Relaxed structures: P63/m LaBr3(10-11) on Fm-3m MgO(100)

1 cell of LaBr3(10-11) on 8 of MgO(100), with [1-210] along [010]; the film is strained by +5.0% and +1.5% in the plane and −1.9% along its normal. The learned potential PET-MAD placed the film on the substrate, for up to three pairs of terminations. DFT then relaxed up to 6 Å on each side of the interface, with the rest of the substrate held and the rest of the film rigid, and the same atoms of each slab alone.

The interface (30 Br, 10 La, 72 Mg and 72 O atoms), relaxed in r2SCAN+rVV10:
184
Lattice="-5.9181 5.9181 0 -2.9591 -8.8772 0 0 0 51.2" pbc="T T F"
Mg -2.962 -5.918 6.84
O -4.441 -4.439 6.824
O -1.482 -4.439 6.824
Mg -5.921 -2.959 6.84
Mg -2.962 -2.959 6.84
O -7.4 -1.48 6.824
O -4.441 -1.48 6.824
O -1.482 -1.48 6.824
Mg -5.921 0 6.84
Mg -2.962 0 6.84
Mg -0.003 0 6.84
O -4.441 1.479 6.824
O -1.482 1.479 6.824
Mg -5.921 2.959 6.84
Mg -2.962 2.959 6.84
O -4.441 4.438 6.824
O -2.962 -5.919 8.947
Mg -4.441 -4.439 8.928
Mg -1.482 -4.439 8.928
O -5.921 -2.96 8.947
O -2.962 -2.96 8.947
Mg -7.4 -1.48 8.928
Mg -4.441 -1.48 8.928
Mg -1.482 -1.48 8.928
O -5.921 -0.001 8.947
O -2.962 -0.001 8.947
O -0.003 -0.001 8.947
Mg -4.441 1.479 8.928
Mg -1.482 1.479 8.928
O -5.921 2.958 8.947
O -2.962 2.958 8.947
Mg -4.441 4.438 8.928
Mg -2.961 -5.919 11.023
O -4.44 -4.439 11.04
O -1.481 -4.439 11.04
Mg -5.92 -2.959 11.023
Mg -2.961 -2.959 11.023
O -7.399 -1.48 11.04
O -4.44 -1.48 11.04
O -1.481 -1.48 11.04
Mg -5.92 0 11.023
Mg -2.961 0 11.023
Mg -0.002 0 11.023
O -4.44 1.479 11.04
O -1.481 1.479 11.04
Mg -5.92 2.959 11.023
Mg -2.961 2.959 11.023
O -4.44 4.438 11.04
O -2.959 -5.918 13.123
Mg -4.439 -4.439 13.123
Mg -1.48 -4.439 13.123
O -5.918 -2.959 13.123
O -2.959 -2.959 13.123
Mg -7.398 -1.48 13.123
Mg -4.439 -1.48 13.123
Mg -1.48 -1.48 13.123
O -5.918 0 13.123
O -2.959 0 13.123
O 0 0 13.123
Mg -4.439 1.479 13.123
Mg -1.479 1.48 13.123
O -5.918 2.959 13.123
O -2.959 2.959 13.123
Mg -4.439 4.439 13.123
Mg -2.959 -5.918 15.215
O -4.439 -4.439 15.215
O -1.48 -4.439 15.215
Mg -5.918 -2.959 15.215
Mg -2.959 -2.959 15.215
O -7.398 -1.48 15.215
O -4.439 -1.48 15.215
O -1.48 -1.48 15.215
Mg -5.918 0 15.215
Mg -2.959 0 15.215
Mg 0 0 15.215
O -4.439 1.479 15.215
O -1.479 1.48 15.215
Mg -5.918 2.959 15.215
Mg -2.959 2.959 15.215
O -4.439 4.439 15.215
O -2.959 -5.918 17.308
Mg -4.439 -4.439 17.308
Mg -1.48 -4.439 17.308
O -5.918 -2.959 17.308
O -2.959 -2.959 17.308
Mg -7.398 -1.48 17.308
Mg -4.439 -1.48 17.308
Mg -1.48 -1.48 17.308
O -5.918 0 17.308
O -2.959 0 17.308
O 0 0 17.308
Mg -4.439 1.479 17.308
Mg -1.479 1.48 17.308
O -5.918 2.959 17.308
O -2.959 2.959 17.308
Mg -4.439 4.439 17.308
Mg -2.958 -8.876 19.408
O -4.438 -7.397 19.406
Mg -2.957 -5.919 19.407
O -4.438 -4.439 19.406
Mg -5.919 -2.958 19.408
Mg -2.958 -2.958 19.406
O -7.396 -1.479 19.407
O -4.44 -1.477 19.409
O -1.479 -1.479 19.407
Mg -5.919 0.002 19.41
Mg -2.96 0.002 19.409
O -7.397 1.48 19.408
O -4.442 1.479 19.41
Mg -5.918 2.959 19.41
Mg -2.961 2.957 19.408
O -4.44 4.438 19.409
O -2.949 -5.92 21.504
Mg -7.396 -4.439 21.514
Mg -4.441 -4.442 21.501
O -5.917 -2.954 21.501
O -2.954 -2.96 21.495
Mg -7.393 -1.48 21.517
Mg -4.445 -1.473 21.512
Mg -1.478 -1.478 21.51
O -5.926 0.006 21.523
O -2.96 0.002 21.503
O -0.002 0.002 21.503
Mg -7.393 1.48 21.515
Mg -4.444 1.481 21.523
Mg -1.482 1.48 21.509
O -5.924 2.957 21.518
O -2.96 2.954 21.499
Mg -2.971 -2.951 23.548
Mg -5.918 -5.915 23.592
Mg -2.964 -5.925 23.584
O -4.423 -4.451 23.575
O -7.387 -4.428 23.606
Mg -5.911 -2.963 23.604
O -7.403 -1.483 23.645
O -4.434 -1.478 23.62
O -1.492 -1.476 23.626
Mg -5.916 -0.003 23.641
Mg -2.963 0.005 23.59
Mg -0.001 -0.005 23.581
O -4.438 1.481 23.635
O -1.478 1.477 23.64
Mg -5.908 2.971 23.636
O -1.496 -4.426 23.703
Br -5.06 -3.528 26.491
Br -5.708 3.662 26.602
Br -6.466 -0.157 27.06
La -2.221 -3.664 27.748
La -7.385 -2.861 28.288
Br -3.718 -6.344 28.473
Br -1.452 -0.956 29.264
Br -4.53 -2.776 29.756
Br -4.014 3.457 29.952
Br -7.122 1.511 30.428
Br -7.793 -1.983 31.177
La -4.041 -5.335 31.347
La -6.204 4.267 31.99
Br -2.409 0.902 32.142
Br -3.086 -2.669 32.917
Br -6.25 -4.536 33.345
Br -5.72 1.722 33.685
Br -2.969 -6.066 34.113
Br -0.687 -0.76 34.889
La -2.808 1.793 35.042
La -2.059 -3.424 35.696
Br -4.182 -0.87 35.848
Br -4.859 -4.441 36.624
Br -5.064 2.569 37.051
Br -7.493 -0.051 37.391
Br -1.783 1.039 37.819
Br -2.46 -2.533 38.595
La -4.581 0.021 38.748
La -3.796 -5.172 39.387
Br -5.942 -2.608 39.586
Br -3.679 2.754 40.284
Br -6.763 0.805 40.826
Br -3.295 -7.748 41.024
Br -3.457 -0.704 41.469
Br -4.144 -4.218 42.247
La -6.416 -1.77 42.511
La -2.679 1.936 42.956
Br -7.236 -4.491 43.787
Br -5.021 0.284 44.333
Br -2.999 -7.128 44.421

The strained slab of P63/m LaBr3(10-11) alone (30 Br and 10 La atoms), relaxed in r2SCAN+rVV10:
40
Lattice="-5.9181 5.9181 0 -2.9591 -8.8772 0 0 0 32" pbc="T T F"
Br -4.817 -3.4 6.971
Br -5.761 3.962 7.089
Br -6.502 -0.106 7.684
La -2.215 -3.587 8.417
La -7.349 -2.846 8.87
Br -3.716 -6.315 9.124
Br -1.448 -0.95 9.922
Br -4.547 -2.782 10.371
Br -4.031 3.461 10.549
Br -7.125 1.511 11.091
Br -7.801 -1.996 11.79
La -4.045 -5.356 11.979
La -6.212 4.25 12.629
Br -2.417 0.885 12.781
Br -3.094 -2.686 13.557
Br -6.258 -4.553 13.984
Br -5.728 1.705 14.324
Br -2.977 -6.083 14.752
Br -0.695 -0.777 15.528
La -2.816 1.776 15.681
La -2.066 -3.441 16.335
Br -4.189 -0.887 16.488
Br -4.867 -4.458 17.263
Br -5.071 2.552 17.691
Br -7.501 -0.068 18.031
Br -1.79 1.022 18.458
Br -2.468 -2.55 19.235
La -4.588 0.004 19.387
La -3.803 -5.189 20.026
Br -5.95 -2.625 20.225
Br -3.687 2.737 20.924
Br -6.771 0.789 21.465
Br -3.303 -7.765 21.663
Br -3.465 -0.721 22.108
Br -4.151 -4.236 22.886
La -6.424 -1.787 23.151
La -2.686 1.919 23.595
Br -7.243 -4.508 24.426
Br -5.029 0.267 24.972
Br -3.006 -7.145 25.06
